Relaxed structures from a DFT study of a vacancy of As in BAs (F-43m)

They can include metastable forms and reference structures, such as a clean host or a free molecule. Learned potentials proposed many of the starting structures, and made any amorphous part.

A periodic cell (As127B128, charge +1), relaxed in HSE06:
255
Lattice="-9.5425 9.5425 9.5425 9.5425 -9.5425 9.5425 9.5425 9.5425 -9.5425" pbc="T T T"
As 8.349 8.354 -8.349
B 9.54 7.163 -7.158
B 7.156 9.544 -7.157
As 5.966 8.348 -5.967
As 5.962 13.12 -5.963
B 4.771 4.774 -4.771
B 9.54 4.77 -4.764
B 7.153 7.156 -4.771
B 4.771 9.541 -4.771
As 8.349 3.578 -3.574
As 13.119 3.582 -3.579
As 5.966 5.961 -3.58
As 10.736 5.966 -3.576
As 3.579 8.348 -3.58
As 8.352 8.349 -3.579
As 5.964 10.734 -3.579
As 3.577 13.117 -3.577
B 4.771 2.385 -2.385
B 9.542 2.386 -2.383
B 14.312 2.384 -2.386
B 2.386 4.772 -2.386
B 7.156 4.771 -2.383
B 11.927 4.772 -2.385
B 4.771 7.156 -2.386
B 9.542 7.157 -2.385
B 2.385 9.542 -2.386
B 7.155 9.541 -2.386
B 4.771 11.928 -2.385
B 2.384 14.317 -2.385
As 3.577 1.192 -1.192
As 8.348 1.192 -1.191
As 13.119 1.194 -1.194
As 1.193 3.578 -1.193
As 5.963 3.578 -1.191
As 10.735 3.579 -1.191
As 3.579 5.963 -1.194
As 8.349 5.964 -1.191
As 1.194 8.348 -1.194
As 5.964 8.349 -1.194
As 3.58 10.734 -1.194
As 1.182 13.103 -1.182
As 3.576 15.504 -1.19
As 1.189 17.89 -1.19
B 0.081 14.396 -0.082
B -0.001 0.002 0
B 4.769 -0.001 -0.001
B 9.542 0 0.001
B 14.313 0.001 0
B 2.385 2.386 0
B 7.156 2.385 0
B 11.928 2.385 0.001
B 0 4.771 0
B 4.77 4.771 0.001
B 9.542 4.772 0
B 2.385 7.156 0
B 7.156 7.157 0.001
B -0.002 9.536 0.002
B 4.771 9.543 0
B 2.391 11.929 0.002
As 3.577 -1.194 1.197
As 8.349 -1.193 1.193
As 1.193 1.194 1.193
As 5.962 1.192 1.194
As 10.735 1.192 1.192
As 15.505 1.194 1.193
As -1.194 3.578 1.193
As 3.578 3.578 1.193
As 8.349 3.578 1.193
As 13.12 3.578 1.193
As 1.193 5.963 1.193
As 5.962 5.965 1.192
As 10.735 5.965 1.194
As -1.194 8.346 1.193
As 8.349 8.35 1.193
As 3.577 8.351 1.19
As 1.182 10.746 1.175
As 5.964 10.735 1.193
As 3.582 13.121 1.193
As 1.182 15.496 1.211
B 4.771 -2.386 2.386
B 9.541 -2.385 2.386
B 14.313 -2.386 2.389
B 2.385 0.001 2.386
B 7.156 0 2.386
B 11.928 -0.001 2.387
B 0 2.386 2.386
B 4.77 2.385 2.386
B 9.542 2.385 2.386
B 14.313 2.386 2.386
B -2.387 4.771 2.386
B 2.385 4.771 2.386
B 7.156 4.772 2.386
B 11.928 4.771 2.386
B -0.001 7.155 2.386
B 4.769 7.158 2.387
B 9.542 7.157 2.386
B -2.385 9.536 2.384
B 2.384 9.543 2.389
B 7.156 9.542 2.386
B 4.772 11.928 2.386
B 2.391 14.312 2.384
B 0.081 11.846 2.468
B -2.468 14.395 2.468
As 3.58 -3.577 3.58
As 8.35 -3.578 3.58
As 1.194 -1.191 3.58
As 5.964 -1.192 3.58
As 10.736 -1.194 3.578
As -1.193 1.194 3.579
As 3.579 1.194 3.58
As 8.349 1.192 3.578
As 13.121 1.192 3.578
As 1.193 3.579 3.58
As 5.963 3.579 3.578
As 10.735 3.578 3.578
As -1.194 5.963 3.579
As 3.577 5.965 3.578
As 8.348 5.964 3.578
As 13.119 5.963 3.58
As -3.581 8.348 3.58
As 10.734 8.349 3.58
As 1.189 8.351 3.576
As 5.962 8.351 3.578
As -1.212 10.746 3.568
As 3.576 10.738 3.576
As 8.348 10.734 3.58
As -3.569 13.103 3.568
As 1.182 13.139 3.568
As -1.175 15.496 3.568
B 4.771 -4.771 4.771
B 9.541 -4.771 4.772
B 2.385 -2.385 4.772
B 7.155 -2.385 4.773
B 11.928 -2.386 4.771
B 0 0.001 4.771
B 4.771 0 4.772
B 9.542 0 4.771
B -2.386 2.386 4.772
B 2.386 2.384 4.772
B 7.156 2.386 4.77
B 11.927 2.385 4.771
B -4.773 4.772 4.772
B -0.001 4.771 4.772
B 4.771 4.772 4.771
B 9.542 4.771 4.77
B -2.387 7.156 4.771
B 2.384 7.158 4.771
B 7.156 7.157 4.771
B -4.772 9.542 4.772
B 0.002 9.543 4.771
B 4.77 9.543 4.771
B -2.385 11.929 4.778
B 2.384 11.925 4.771
As 8.349 -5.964 5.964
As 5.964 -3.578 5.965
As 10.736 -3.579 5.963
As 3.579 -1.191 5.966
As 8.352 -1.192 5.965
As 1.193 1.194 5.965
As 5.966 1.196 5.966
As 10.736 1.191 5.962
As -1.194 3.578 5.964
As 3.579 3.582 5.965
As 8.349 3.578 5.96
As -3.58 5.963 5.965
As 1.191 5.965 5.963
As 5.962 5.966 5.962
As 10.732 5.961 5.966
As -5.966 8.348 5.966
As 8.345 8.349 5.965
As -1.197 8.351 5.963
As 3.576 8.351 5.963
As -3.581 10.734 5.966
As 1.189 10.738 5.963
As 5.962 10.736 5.963
As -5.964 13.117 5.963
B 9.542 -7.157 7.157
B 7.156 -4.772 7.157
B 4.771 -2.385 7.158
B 9.542 -2.386 7.157
B 2.386 0 7.158
B 7.153 0 7.158
B -0.001 2.385 7.157
B 4.771 2.382 7.157
B 9.54 2.387 7.151
B -2.386 4.771 7.157
B 2.384 4.772 7.157
B 7.158 4.77 7.151
B -4.773 7.156 7.158
B 0 7.158 7.156
B 4.77 7.157 7.157
B 9.545 7.156 7.157
B -7.158 9.542 7.158
B -2.387 9.543 7.158
B 2.384 9.543 7.156
B 7.156 9.543 7.157
As 8.348 -8.349 8.349
As 5.962 -5.963 8.349
As 8.349 -3.58 8.349
As -1.193 1.192 8.349
As -3.578 3.578 8.349
As 1.191 3.579 8.349
As -1.194 5.965 8.349
As 3.576 5.966 8.348
As 1.191 8.351 8.349
As 5.962 8.351 8.348
As 3.579 -3.578 8.351
As 1.193 -1.192 8.351
As 5.966 -1.191 8.353
As 3.579 1.196 8.353
As 8.367 1.203 8.361
As 5.974 3.597 8.36
As 8.331 5.954 8.36
As -3.58 8.349 8.351
B 7.156 -7.157 9.542
B 4.77 -4.772 9.543
B 2.386 -2.385 9.542
B 7.156 -2.388 9.543
B -0.001 0 9.543
B 4.771 0 9.54
B 7.074 2.304 9.461
B -2.386 2.385 9.542
B 2.383 2.386 9.543
B -4.77 4.771 9.543
B -0.001 4.772 9.542
B 4.764 4.77 9.544
B -7.158 7.156 9.539
B -2.386 7.157 9.543
B 2.384 7.157 9.542
B 7.158 7.163 9.544
As 5.963 -3.58 10.736
As 3.579 -1.192 10.739
As 1.191 1.192 10.736
As -1.194 3.578 10.736
As 3.574 3.578 10.736
As -3.578 5.964 10.736
As 1.191 5.964 10.735
As 5.974 5.953 10.717
As 3.579 8.349 10.732
As 5.974 1.203 10.754
B 4.771 -2.386 11.929
B 2.384 0 11.929
B -0.001 2.385 11.929
B 4.764 2.387 11.927
B -2.386 4.772 11.929
B 2.383 4.771 11.928
As 3.576 1.191 13.123
As -3.578 3.579 13.122
As 1.191 3.578 13.122
As 3.579 5.961 13.118
B 2.384 -2.386 14.315
B 0 -0.001 14.315
B -2.386 2.385 14.314
B 2.384 2.385 14.314
As 1.191 1.192 15.508

A periodic cell (As127B128, net moment 1 μB), relaxed in HSE06:
255
Lattice="-9.5425 9.5425 9.5425 9.5425 -9.5425 9.5425 9.5425 9.5425 -9.5425" pbc="T T T"
As 8.349 8.352 -8.348
B 9.541 7.157 -7.157
B 7.158 9.547 -7.155
As 8.347 5.964 -5.965
As 13.116 5.963 -5.96
As 5.964 8.352 -5.964
B 4.771 4.771 -4.772
B 14.311 4.769 -4.769
B 7.156 7.157 -4.772
B 11.925 7.156 -4.769
B 4.772 9.545 -4.771
As 3.578 3.579 -3.579
As 5.964 5.963 -3.579
As 10.735 5.963 -3.578
As 8.349 8.35 -3.579
As 3.579 8.351 -3.578
As 5.965 10.739 -3.575
As 3.577 13.122 -3.578
B 4.771 2.385 -2.387
B 2.385 4.772 -2.386
B 7.158 4.769 -2.388
B 11.928 4.769 -2.385
B 4.772 7.157 -2.386
B 9.544 7.156 -2.388
B 2.385 9.543 -2.385
B 7.157 9.543 -2.385
B 4.769 11.929 -2.383
B 2.384 14.315 -2.385
As 3.579 1.192 -1.194
As 1.193 3.579 -1.193
As 5.966 3.576 -1.195
As 10.736 3.575 -1.194
As 15.506 3.577 -1.191
As 3.579 5.964 -1.194
As 8.353 5.963 -1.197
As 5.964 8.349 -1.193
As 1.192 8.35 -1.193
As 3.577 10.735 -1.192
As 8.347 10.735 -1.191
As 1.191 13.121 -1.193
As 5.96 13.121 -1.189
B -0.001 0.003 0.002
B 14.313 0 0
B 2.387 2.386 -0.001
B 7.159 2.382 -0.003
B 11.929 2.381 -0.001
B 0.002 4.773 0
B 4.775 4.771 -0.003
B 9.544 4.769 -0.002
B 2.387 7.157 -0.001
B 7.163 7.156 -0.007
B -0.001 9.543 0
B 4.77 9.541 0
B 2.383 11.928 0
B 7.154 11.928 0.002
B -0.002 14.313 0.001
B 4.767 14.313 0.004
As 3.577 -1.193 1.194
As 13.118 -1.193 1.191
As 1.196 1.196 1.195
As 5.965 1.191 1.191
As 10.735 1.191 1.193
As 15.507 1.194 1.194
As -1.189 3.584 1.198
As 3.581 3.578 1.19
As 8.351 3.576 1.191
As 13.122 3.577 1.193
As 1.195 5.965 1.192
As 5.974 5.963 1.182
As 10.735 5.963 1.192
As -1.192 8.35 1.195
As 3.579 8.347 1.195
As 8.349 8.349 1.192
As 1.192 10.734 1.193
As 5.962 10.733 1.195
As -1.195 13.12 1.193
As 3.575 13.118 1.195
As 1.191 15.506 1.194
B 4.763 -2.386 2.393
B 9.54 -2.385 2.387
B 14.312 -2.383 2.385
B 2.385 0 2.386
B 7.157 -0.001 2.385
B 11.928 0.001 2.386
B 0.002 2.391 2.39
B 4.773 2.385 2.383
B 9.543 2.385 2.386
B 14.316 2.388 2.388
B -2.378 4.774 2.394
B 2.395 4.777 2.38
B 7.16 4.771 2.382
B 11.928 4.771 2.385
B 0.008 7.16 2.385
B 4.786 7.151 2.371
B 9.543 7.157 2.384
B -2.386 9.542 2.386
B 2.38 9.538 2.386
B 7.156 9.541 2.387
B -0.002 11.924 2.387
B 4.768 11.924 2.389
B 2.383 14.312 2.388
As 8.348 -3.579 3.58
As 13.121 -3.578 3.578
As 1.192 -1.193 3.579
As 5.962 -1.193 3.579
As 10.735 -1.192 3.579
As -1.189 1.2 3.583
As 3.58 1.193 3.577
As 8.35 1.192 3.578
As 13.122 1.194 3.579
As -3.574 3.584 3.583
As 1.214 3.597 3.591
As 5.966 3.578 3.575
As 10.735 3.579 3.579
As -1.172 5.986 3.6
As 3.588 5.964 3.569
As 8.35 5.964 3.577
As -3.577 8.35 3.58
As 1.198 8.327 3.594
As 5.962 8.347 3.578
As -1.189 10.726 3.583
As 3.575 10.728 3.581
As 8.348 10.735 3.579
As -3.579 13.12 3.577
As 1.191 13.117 3.579
As 5.961 13.118 3.581
B -0.063 4.699 4.71
B 2.467 7.191 4.689
B 9.541 -4.77 4.772
B 7.155 -2.386 4.772
B 11.928 -2.384 4.771
B 0 0.001 4.772
B 4.77 0 4.771
B 9.542 0 4.771
B -2.383 2.391 4.774
B 2.386 2.382 4.771
B 7.158 2.386 4.769
B 11.928 2.386 4.772
B -4.772 4.773 4.774
B 4.777 4.777 4.762
B 9.542 4.772 4.771
B -2.387 7.16 4.779
B 7.158 7.157 4.77
B -4.772 9.543 4.771
B 0.005 9.527 4.777
B 4.77 9.538 4.776
B -2.385 11.924 4.77
B 2.384 11.923 4.773
B -0.002 14.312 4.771
As 3.565 3.597 5.942
As 8.349 -5.964 5.965
As 5.962 -3.579 5.965
As 10.735 -3.577 5.964
As 3.577 -1.193 5.964
As 8.348 -1.191 5.964
As 1.192 1.194 5.964
As 5.961 1.196 5.961
As 10.735 1.193 5.964
As -1.181 3.597 5.987
As 8.349 3.579 5.963
As -3.58 5.965 5.967
As 5.964 5.965 5.962
As 10.735 5.966 5.964
As -1.178 8.327 5.97
As 3.563 8.327 5.958
As -5.965 8.35 5.964
As 8.349 8.35 5.964
As -3.579 10.734 5.964
As 1.192 10.727 5.964
As 5.963 10.734 5.964
As -1.193 13.117 5.963
As 3.577 13.117 5.965
B 4.771 7.16 7.149
B 9.542 -7.156 7.157
B 7.156 -4.772 7.158
B 4.77 -2.385 7.158
B 9.541 -2.384 7.157
B 2.384 0.001 7.156
B 7.154 0.003 7.157
B -0.002 2.382 7.158
B 4.767 2.391 7.154
B 9.541 2.386 7.157
B 2.446 4.699 7.219
B -2.393 4.777 7.167
B 7.156 4.774 7.155
B -4.773 7.157 7.159
B -0.083 7.19 7.239
B 9.542 7.158 7.158
B -7.157 9.543 7.157
B -2.386 9.538 7.153
B 2.38 9.527 7.151
B 7.156 9.543 7.158
B 0.001 11.923 7.156
B 4.769 11.924 7.158
As 1.192 -1.193 8.349
As 5.962 -1.191 8.35
As 3.573 1.2 8.345
As 8.347 1.194 8.349
As 1.17 3.597 8.337
As 5.958 3.584 8.345
As 3.556 5.986 8.328
As 1.187 8.327 8.334
As 5.962 8.35 8.348
As -1.191 10.728 8.347
As 3.574 10.726 8.346
As 8.35 -8.348 8.351
As 3.579 -3.579 8.351
As 8.349 -3.578 8.35
As -5.966 5.964 8.351
As -1.203 5.964 8.36
As 8.349 5.965 8.35
As -3.577 8.347 8.351
As -8.35 8.351 8.351
B 7.158 -7.155 9.546
B 4.774 -4.772 9.546
B 2.386 -2.385 9.543
B 7.157 -2.383 9.544
B -0.001 0 9.542
B 4.769 0.004 9.541
B 2.382 2.391 9.539
B 7.153 2.388 9.541
B -0.01 4.777 9.549
B 4.762 4.774 9.534
B -7.159 7.157 9.544
B 2.377 7.16 9.543
B 7.155 7.159 9.541
B -4.772 9.541 9.542
B 0.004 9.538 9.542
B -2.401 7.151 9.558
As 5.968 -3.574 10.74
As 3.578 -1.191 10.734
As 1.188 1.196 10.734
As 5.962 1.194 10.735
As -1.197 3.578 10.739
As 3.573 3.584 10.731
As -3.59 5.963 10.746
As 1.19 5.965 10.736
As 5.959 5.968 10.731
As -1.194 8.347 10.734
B 4.771 -2.383 11.929
B 2.385 0.002 11.926
B -0.003 2.386 11.93
B 4.769 2.388 11.925
B -2.391 4.771 11.932
B 2.383 4.773 11.928
B 7.153 4.771 11.925
As 3.578 -3.578 13.121
As 1.192 -1.191 13.12
As 3.577 1.194 13.12
As 1.191 3.579 13.121
B 2.385 -2.384 14.313
B -0.001 0 14.314
B -2.386 2.386 14.316
B 2.385 2.386 14.314
As 1.192 1.193 15.507

A periodic cell (As127B128, charge -1, net moment 2 μB), relaxed in r2SCAN:
255
Lattice="-9.5691 9.5691 9.5691 9.5691 -9.5691 9.5691 9.5691 9.5691 -9.5691" pbc="T T T"
B 9.567 7.177 -7.178
B 7.176 9.569 -7.177
As 8.371 5.98 -5.98
As 5.98 8.373 -5.98
B 4.781 4.784 -4.782
B 9.568 4.785 -4.784
B 7.176 7.177 -4.783
B 4.784 9.569 -4.783
As 8.372 3.589 -3.587
As 5.979 5.981 -3.586
As 10.765 5.981 -3.588
As 3.588 8.372 -3.586
As 8.372 8.374 -3.587
As 5.981 10.765 -3.587
As 3.588 13.157 -3.588
B 4.781 2.394 -2.393
B 9.568 2.392 -2.392
B 7.177 4.787 -2.389
B 11.962 4.782 -2.394
B 4.787 7.18 -2.386
B 9.57 7.177 -2.391
B 2.394 9.57 -2.389
B 7.178 9.571 -2.389
B 4.784 11.963 -2.391
As 3.587 1.196 -1.197
As 8.371 1.196 -1.196
As 13.15 1.196 -1.19
As 5.979 3.591 -1.196
As 10.765 3.588 -1.195
As 15.55 3.584 -1.202
As 3.588 5.981 -1.195
As 8.374 5.985 -1.192
As 1.198 8.372 -1.196
As 5.986 8.379 -1.186
As 3.592 10.767 -1.192
As 1.195 13.157 -1.195
B 4.784 0.002 0
B 9.567 -0.001 0.001
B 2.391 2.394 -0.003
B 7.176 2.393 0
B 11.956 2.39 0.004
B 0.001 4.784 -0.003
B 4.787 4.79 0.004
B 9.57 4.785 0.001
B 2.397 7.18 0.004
B 7.188 7.187 0.011
B 0.001 9.569 0
B 4.794 9.581 0.011
B 2.392 11.963 0.001
B -0.003 14.349 0.004
As 3.587 -1.196 1.194
As 13.156 -1.198 1.197
As 1.195 1.197 1.193
As 5.98 1.196 1.197
As 10.761 1.195 1.199
As 15.549 1.195 1.194
As 3.588 3.591 1.195
As 8.372 3.59 1.197
As 13.157 3.587 1.195
As 1.198 5.981 1.195
As 5.986 5.99 1.202
As 10.764 5.983 1.198
As -1.197 8.373 1.197
As 3.598 8.378 1.202
As 8.383 8.4 1.223
As 1.197 10.765 1.197
As 6.007 10.776 1.223
As -1.198 13.154 1.199
As 3.59 13.157 1.198
As 1.194 15.55 1.195
B 14.353 -2.392 2.395
B 2.391 0.001 2.391
B 7.176 -0.001 2.393
B 11.96 -0.002 2.393
B 0 2.393 2.391
B 4.784 2.393 2.392
B 9.567 2.392 2.394
B 14.354 2.391 2.391
B -2.392 4.783 2.391
B 2.394 4.787 2.394
B 7.178 4.787 2.394
B 11.963 4.783 2.391
B 0.001 7.177 2.392
B 4.794 7.187 2.404
B 9.573 7.179 2.396
B 7.15 9.543 2.367
B -2.394 9.569 2.393
B 2.394 9.571 2.394
B -0.001 11.96 2.394
B 4.786 11.966 2.396
B -2.395 14.353 2.393
B 2.391 14.355 2.391
As 3.581 -3.583 3.588
As 13.156 -3.589 3.588
As 1.192 -1.194 3.588
As 5.98 -1.198 3.588
As 10.764 -1.199 3.589
As -1.196 1.197 3.588
As 3.588 1.196 3.588
As 8.373 1.195 3.589
As 13.157 1.195 3.589
As -3.586 3.585 3.588
As 1.197 3.589 3.588
As 5.981 3.59 3.589
As 10.764 3.589 3.589
As -1.197 5.981 3.588
As 3.592 5.985 3.59
As 8.373 5.985 3.59
As 1.197 8.374 3.589
As 6.007 8.4 3.6
As 10.758 8.376 3.593
As -1.197 10.766 3.589
As 3.592 10.766 3.59
As 1.196 13.157 3.589
As 5.983 13.151 3.593
B 2.387 -2.388 4.782
B 7.177 -2.396 4.783
B 11.96 -2.396 4.787
B -0.002 0.001 4.784
B 4.784 -0.001 4.783
B 9.569 -0.001 4.786
B -2.392 2.391 4.784
B 2.392 2.392 4.785
B 7.177 2.392 4.784
B 11.961 2.392 4.785
B -4.781 4.78 4.782
B -0.001 4.785 4.785
B 4.784 4.785 4.787
B 9.568 4.785 4.785
B -2.394 7.177 4.783
B 2.392 7.177 4.787
B 7.179 7.179 4.789
B 11.967 7.169 4.774
B -0.001 9.57 4.784
B 4.786 9.572 4.789
B -2.394 11.962 4.786
B 2.393 11.961 4.785
B 4.776 14.36 4.774
B 9.636 9.469 4.852
B 7.076 12.029 4.852
As 5.981 -3.595 5.977
As 10.76 -3.597 5.976
As 3.588 -1.197 5.98
As 8.373 -1.199 5.98
As 1.195 1.196 5.982
As 5.983 1.195 5.978
As 10.766 1.196 5.982
As -1.197 3.588 5.982
As 3.588 3.588 5.981
As 8.372 3.589 5.981
As -3.59 5.98 5.98
As 1.195 5.981 5.981
As 5.982 5.983 5.98
As 10.763 5.985 5.979
As -1.198 8.376 5.978
As 3.59 8.375 5.98
As 8.376 8.376 5.974
As -3.592 10.766 5.98
As 1.196 10.765 5.981
As 5.983 10.769 5.974
As 3.592 13.156 5.979
B 7.185 -4.789 7.173
B 11.959 -4.786 7.176
B 4.786 -2.396 7.174
B 9.571 -2.396 7.176
B 2.393 -0.001 7.176
B 7.177 -0.002 7.176
B -0.001 2.392 7.178
B 4.788 2.39 7.172
B 9.568 2.392 7.177
B -2.394 4.786 7.176
B 2.389 4.782 7.178
B 7.175 4.783 7.179
B 11.958 4.786 7.175
B -4.789 7.179 7.174
B -0.003 7.181 7.172
B 4.783 7.176 7.178
B 9.557 7.169 7.183
B -2.395 9.57 7.176
B 2.391 9.568 7.179
B 7.177 9.57 7.17
B 4.776 11.95 7.183
As 10.76 -5.986 8.364
As 3.589 -3.59 8.372
As 8.372 -3.589 8.372
As 1.195 -1.194 8.375
As 5.98 -1.198 8.373
As -1.196 1.197 8.378
As 3.594 1.196 8.366
As 8.372 1.195 8.373
As -3.587 3.588 8.375
As 1.194 3.587 8.377
As 5.979 3.587 8.373
As -5.983 5.982 8.372
As -1.197 5.986 8.366
As 3.586 5.979 8.374
As 8.372 5.974 8.379
As -3.591 8.373 8.373
As 1.194 8.372 8.373
As 5.982 8.375 8.369
As 10.761 8.374 8.367
As 8.371 10.764 8.366
B 7.177 -7.178 9.566
B 4.786 -4.788 9.566
B 2.392 -2.393 9.569
B 7.178 -2.392 9.569
B 0.004 0.003 9.572
B 4.783 -0.002 9.568
B -2.39 2.397 9.572
B 2.398 2.381 9.561
B 7.175 2.391 9.57
B -4.786 4.785 9.568
B -0.012 4.791 9.561
B 4.781 4.781 9.572
B -7.181 7.179 9.566
B -2.395 7.176 9.568
B 2.388 7.173 9.572
B 7.174 7.175 9.569
B 4.782 9.567 9.569
As 8.373 -5.981 10.762
As 5.98 -3.589 10.763
As 3.583 -1.194 10.767
As 1.189 1.2 10.768
As 5.978 1.195 10.766
As -1.193 3.582 10.768
As 3.581 3.584 10.767
As -3.587 5.976 10.767
As 1.192 5.974 10.767
As 5.978 5.98 10.766
As -1.198 8.371 10.766
As 8.371 8.373 10.763
B 0.067 2.46 11.861
B 4.783 -2.394 11.959
B 2.384 0.001 11.962
B 4.781 2.391 11.962
B -2.392 4.777 11.962
B 2.387 4.78 11.971
B -4.787 7.176 11.959
B -0.002 7.173 11.962
As 1.172 3.565 13.149
As 3.594 -3.595 13.157
As 5.978 -1.196 13.157
As 3.581 1.195 13.156
As 5.977 3.588 13.158
As -1.198 5.974 13.156
B 2.379 2.386 14.348
B -0.007 4.772 14.348
B 4.781 0.001 14.352
As 3.581 -1.195 15.546
As 1.172 1.187 15.526
As -1.206 3.564 15.526
As 3.579 3.583 15.545
B 2.387 0.009 16.742
B -0.007 2.386 16.733
B -0.002 0 19.135
